Relaxed point defects in N2Ca3 (C2/m)

Each is one defect in a periodic cell, named by the atoms that it adds and removes. Nearby atoms may have rearranged, and its site needn't be the most stable one. Unless it was free, the lattice is the bulk crystal's, which may come from another functional.

One N vacancy (Ca54N35, net moment 1 μB), relaxed in r2SCAN:
89
Lattice="0 11.3314 0 -5.7799 -5.6657 -9.1161 -3.3101 22.6628 18.301" pbc="T T T"
Ca -4.332 -1.824 -6.632
Ca -4.332 1.824 -6.632
Ca -4.413 5.666 -6.595
N -4.5 0 -4.698
N -4.502 3.767 -4.657
N -4.502 7.564 -4.657
Ca -3.723 1.869 -3.46
Ca -3.723 9.462 -3.46
Ca -3.727 5.666 -3.436
Ca -6.432 3.777 -3.065
Ca -6.432 7.554 -3.065
Ca -6.394 11.331 -3.093
N -6.658 5.666 -1.69
N -6.62 9.461 -1.707
N -6.62 13.202 -1.707
N -2.52 1.887 -1.198
N -2.529 5.666 -1.171
N -2.52 9.445 -1.198
Ca -4.832 5.666 -0.274
Ca -4.802 9.444 -0.297
Ca -4.802 13.219 -0.297
Ca -0.082 5.666 -0.001
Ca -7.41 11.331 0.063
Ca -2.628 3.771 0.334
Ca -2.628 7.56 0.334
Ca -2.583 11.331 0.286
N -4.928 7.557 1.238
N -4.928 15.106 1.238
N -4.903 11.331 1.256
N -0.769 3.811 1.716
N -0.769 7.52 1.716
N -0.897 11.331 1.874
Ca -5.984 9.403 2.525
Ca -5.984 13.26 2.525
Ca -6.032 16.997 2.571
Ca -1.019 5.666 3.125
Ca -0.941 9.362 3.146
Ca -0.941 13.301 3.146
Ca -3.404 11.331 3.34
Ca -3.739 7.547 3.502
Ca -3.739 15.116 3.502
N -6.122 15.077 4.518
N -6.122 18.917 4.518
N -2.929 9.443 4.702
N -2.929 13.22 4.702
N -2.929 16.997 4.716
Ca -5.365 16.997 5.719
Ca -5.209 13.249 5.762
Ca -5.209 20.745 5.762
Ca -8.084 15.08 6.067
Ca -8.084 18.914 6.067
Ca -8.127 22.663 6.171
Ca -3.071 11.331 6.622
Ca -3.042 15.167 6.647
Ca -3.042 18.827 6.647
N -8.322 16.997 7.435
N -8.416 20.751 7.514
N -8.416 24.574 7.514
N -4.027 13.295 8.003
N -4.169 16.997 7.973
N -4.027 20.699 8.003
Ca -6.494 16.997 8.847
Ca -6.46 20.84 8.782
Ca -6.46 24.486 8.782
Ca -1.695 13.246 9.128
Ca -1.695 20.748 9.128
Ca -9.072 18.959 9.169
Ca -9.072 26.366 9.169
Ca -4.301 15.115 9.49
Ca -4.301 18.88 9.49
Ca -4.255 22.663 9.453
N -6.652 18.905 10.336
N -6.652 26.42 10.336
N -6.549 22.663 10.37
N -2.406 15.122 10.846
N -2.406 18.872 10.846
N -2.459 22.663 10.921
Ca -2.856 16.997 12.187
Ca -2.679 20.739 12.267
Ca -2.679 24.587 12.267
Ca -5.493 18.898 12.649
Ca -5.346 22.663 12.614
Ca -5.493 26.428 12.649
N -4.606 20.767 13.836
N -4.606 24.559 13.836
N -4.687 28.328 13.829
Ca -4.727 22.663 15.741
Ca -4.791 26.419 15.751
Ca -4.791 30.238 15.751
